Relaxed surfaces of Zn2Sn2SbP3 (C2)

Miller indices refer to the conventional cell with roughly a = 13.1 Å, b = 5.9 Å, c = 5.9 Å, beta = 116.5°. A slab's termination, or an adsorbate's site, needn't be the most stable one. Unless it was free, the lattice is the bulk crystal's, which may come from another functional.

A (110) slab (9 P, 3 Sb, 6 Sn and 6 Zn atoms), relaxed in r2SCAN+rVV10 with the first 10 atoms held:
24
Lattice="5.7995 0 0 -2.8967 6.4763 0 0 0 29.2987" pbc="T T F"
Zn 1.318 5.296 11.809
Sb 2.903 3.29 12.315
Sn 1.378 1.18 13.212
P 0.108 5.787 13.801
Sn -1.372 3.842 14.541
P 0.003 1.84 15.221
Zn 1.591 6.383 15.583
P 2.801 4.496 16.389
Zn 1.318 2.714 16.984
Sb 2.903 0.708 17.49
Sb 5.029 0.326 7.416
Sn 1.324 3.818 7.763
P 3.266 1.71 8.711
Sn -1.438 6.458 9.337
P 0.043 4.443 9.966
Zn 4.608 2.509 10.475
P -0.084 0.593 11.298
Sn -1.549 5.079 18.37
P 0.098 3.228 19.015
Sn 4.375 1.314 19.748
P 2.837 5.706 20.447
Zn 1.803 3.55 20.581
Zn 1.58 0.465 21.352
P 3.078 2.035 21.811

A (001) slab (18 P, 6 Sb, 12 Sn and 12 Zn atoms), relaxed in r2SCAN+rVV10:
48
Lattice="5.7836 0 0 0 12.9569 0 0 0 29.8424" pbc="T T F"
Sb 0.797 12.217 7.228
P 1.413 3.901 8.158
Zn 0.312 1.778 8.312
P 4.816 10.589 8.43
Zn 3.889 8.149 8.517
Sn 5.709 6.014 8.92
Sn 2.902 12.253 9.178
P 1.808 7.736 9.642
P 4.327 1.317 9.744
Sn 2.908 3.402 10.186
Sn 0.416 9.743 10.422
P 4.432 5.253 11.064
P 1.581 11.775 11.285
Zn 5.666 0.511 11.587
Zn 2.848 6.913 11.606
Sb 1.302 2.606 12.293
Sb 4.255 9.039 12.285
Zn 5.73 4.71 12.987
Zn 2.947 11.164 13.128
P 1.513 6.439 13.524
P 4.471 12.909 13.568
Sn 3.084 1.947 14.31
Sn 0.162 8.42 14.378
P 4.574 3.911 14.886
P 1.682 10.347 14.957
Sn 3.054 5.838 15.464
Sn 0.193 12.311 15.532
P 1.579 1.348 16.274
P 4.405 7.819 16.318
Zn 0.056 3.093 16.715
Zn 2.839 9.547 16.855
Sb 4.194 11.652 17.549
Sb 1.364 5.219 17.558
Zn 5.74 7.345 18.236
Zn 2.774 0.79 18.255
P 4.473 2.482 18.557
P 1.541 9.004 18.779
Sn 3.307 4.515 19.421
Sn 0.016 10.856 19.656
P 1.435 12.941 20.098
P 4.7 6.522 20.201
Sn 0.01 2.005 20.664
Sn 2.817 8.244 20.922
Zn 0.998 6.109 21.326
P 1.925 3.668 21.412
Zn 3.204 12.479 21.531
P 4.305 10.357 21.685
Sb 3.689 2.04 22.615

A (110) slab (9 P, 3 Sb, 6 Sn and 6 Zn atoms), relaxed in r2SCAN+rVV10 with the first 10 atoms held:
24
Lattice="5.7995 0 0 -2.8967 6.4763 0 0 0 28.9993" pbc="T T F"
Zn 1.591 6.383 11.509
P 2.801 4.496 12.315
Zn 1.318 2.714 12.91
Sb 2.903 0.708 13.416
Sn -1.519 5.074 14.314
P 0.108 3.204 14.902
Sn 4.428 1.26 15.642
P 2.906 5.734 16.322
Zn 1.591 3.8 16.684
P 2.801 1.914 17.49
P 5.253 1.208 7.243
Sb 3.327 2.975 7.934
Zn 1.558 5.766 8.169
Sn 1.316 1.261 9.045
P -0.035 5.744 9.801
Sn -1.441 3.725 10.455
P 0.053 1.834 11.156
Zn 1.43 0.036 18.06
Sb 0.173 4.597 18.766
Sn 4.286 2.524 19.478
P -0.003 0.491 19.919
Zn 1.506 1.706 21.042
Sn 1.489 5.184 21.272
P 3.113 3.124 21.634

A (100) slab (18 P, 6 Sb, 12 Sn and 12 Zn atoms), relaxed in r2SCAN+rVV10 with the first 28 atoms held:
48
Lattice="5.7995 0 0 0 11.5672 0 0 0 31.6644" pbc="T T F"
Zn 4.488 2.889 11.366
Sn 1.378 5.579 11.447
Zn 4.488 8.673 11.366
Sn 1.378 11.363 11.447
Sb 2.903 1.541 12.935
P 0.003 4.076 12.935
Sb 2.903 7.324 12.935
P 0.003 9.86 12.935
Sn 4.428 5.579 14.423
Sn 4.428 11.363 14.423
Zn 1.318 2.889 14.503
Zn 1.318 8.673 14.503
P 0.108 1.326 15.832
P 2.801 4.218 15.833
P 0.108 7.109 15.832
P 2.801 10.001 15.833
Sn 4.28 2.687 17.242
Zn 1.591 5.781 17.161
Sn 4.28 8.471 17.242
Zn 1.591 11.565 17.161
P 2.906 1.185 18.73
Sb 0.006 4.432 18.73
P 2.906 6.968 18.73
Sb 0.006 10.216 18.73
Sn 1.531 2.687 20.217
Sn 1.531 8.471 20.217
Zn 4.221 5.781 20.298
Zn 4.221 11.565 20.298
Sb 5.108 9.467 6.937
P 3.41 7.522 7.152
Sn 1.517 8.523 8.515
Sn 2.224 2.077 8.765
Zn 4.037 6.149 8.908
Zn 4.581 11.19 8.859
P 2.992 4.26 9.948
P 5.781 1.362 9.957
P 0.009 7.133 10.065
P 2.934 10.022 10.053
P 2.9 4.241 21.6
P 5.774 7.13 21.612
P 5.716 1.368 21.716
P 2.927 10.038 21.708
Zn 4.672 3.258 22.757
Zn 4.126 8.299 22.804
Sn 0.684 10.752 22.9
Sn 1.393 5.632 23.149
P 5.3 4.631 24.512
Sb 3.601 6.576 24.727

A (31-1) slab (12 P, 4 Sb, 8 Sn and 8 Zn atoms), relaxed in r2SCAN+rVV10 with the first 16 atoms held:
32
Lattice="7.0971 0 0 -0.0155 8.1904 0 0 0 25.351" pbc="T T F"
Sb 2.907 5.044 10.484
P 6.497 7.316 10.548
P 3.06 1.2 10.69
P 6.589 3.074 10.668
Zn 5.362 1.112 11.228
Zn 1.725 2.967 11.523
Sn 5.457 5.201 11.513
Sn 1.78 7.354 11.472
Sb 5.279 0.942 13.828
P 1.772 3.214 13.892
P 5.417 5.288 14.033
P 1.849 7.163 14.012
Zn 0.622 5.2 14.572
Sn 4.152 3.252 14.816
Sn 0.732 1.099 14.857
Zn 4.082 7.055 14.867
Sb 0.261 0.472 7.019
P 3.934 2.593 7.138
P 0.293 4.845 7.115
Zn 2.527 4.449 7.499
Sn 6.273 2.858 8.088
Sn 2.806 0.599 8.228
P 3.814 6.308 8.282
Zn 6.268 6.505 8.302
P 4.242 7.372 17.202
P 4.211 3.166 17.341
Sb 0.614 5.403 17.262
P 0.71 1.224 17.371
Zn 3.032 1.132 17.515
Zn 6.538 3.154 17.522
Sn 3.18 5.335 18.362
Sn 6.429 7.559 18.614

A (001) slab (18 P, 6 Sb, 12 Sn and 12 Zn atoms), relaxed in r2SCAN+rVV10 with the first 24 atoms held:
48
Lattice="7.0946 0 0 2.3797 10.5626 0 0 0 30.5587" pbc="T T F"
P 6.604 4.4 11.84
P 4.247 9.681 11.84
Zn 2.809 1.251 12.327
Zn 7.546 6.532 12.327
Sb 5.287 0.88 13.044
Sb 2.929 6.161 13.044
Zn 6.665 2.972 13.76
Zn 4.308 8.254 13.76
P 1.787 2.249 14.248
P 6.524 7.531 14.248
Sn 3.048 4.303 15.073
Sn 7.785 9.585 15.073
P 5.437 3.724 15.638
P 3.079 9.006 15.638
Sn 1.864 0.608 16.202
Sn 6.601 5.889 16.202
P 4.235 0.175 17.027
P 1.877 5.457 17.027
Zn 5.176 2.308 17.515
Zn 2.819 7.589 17.515
Sb 0.56 1.937 18.231
Sb 5.297 7.218 18.231
Zn 1.939 4.029 18.948
Zn 6.676 9.311 18.948
Sb 5.604 10.021 7.392
Zn 1.034 0.472 8.003
Zn 4.123 1.388 8.929
P 4.244 6.274 8.967
P 6.505 1.473 9.177
Zn 2.014 6.613 9.335
Sn 7.829 3.784 9.657
Sn 5.255 8.51 9.76
P 7.678 8.003 10.446
P 2.96 2.699 10.459
Sn 4.272 4.786 11.041
Sn 8.995 10.163 11.008
P 8.844 8.516 19.342
P 4.215 3.373 19.452
Sn 2.905 10.552 20.177
Sn 5.631 5.378 20.338
P 5.288 10.044 20.797
Sn 4.39 1.427 21.021
P 7.989 4.744 20.981
Sn 2.006 6.991 21.381
P 6.359 0.545 22.343
P 4.351 6.401 22.268
Zn 5.721 8.273 22.256
Sb 8.054 8.825 23.331
